Relaxed point defects in NiGaSi (F-43m)

Each is one defect in a periodic cell, named by the atoms that it adds and removes. Nearby atoms may have rearranged, and its site needn't be the most stable one. Unless it was free, the lattice is the bulk crystal's, which may come from another functional.

One interstitial H atom (Ga4HNi4Si4), relaxed in r2SCAN with the lattice free:
13
Lattice="-0.0061 -0.002 -5.5754 5.4423 0.0061 0.006 -0.0059 -5.5754 -0.002" pbc="T T T"
Ni 2.743 -2.832 -5.497
Ni 5.411 -0.048 -5.51
Ga 1.315 -4.167 -4.177
Si 1.299 -1.507 -4.172
Si 4.05 -4.233 -4.107
Ga 4.044 -1.423 -4.088
H 1.177 -0.215 -2.881
Ni 5.411 -2.844 -2.713
Ni 2.639 -0.038 -2.703
Si 1.329 -4.19 -1.282
Ga 4.05 -4.242 -1.334
Ga 1.321 -1.51 -1.257
Si 4.056 -1.44 -1.323
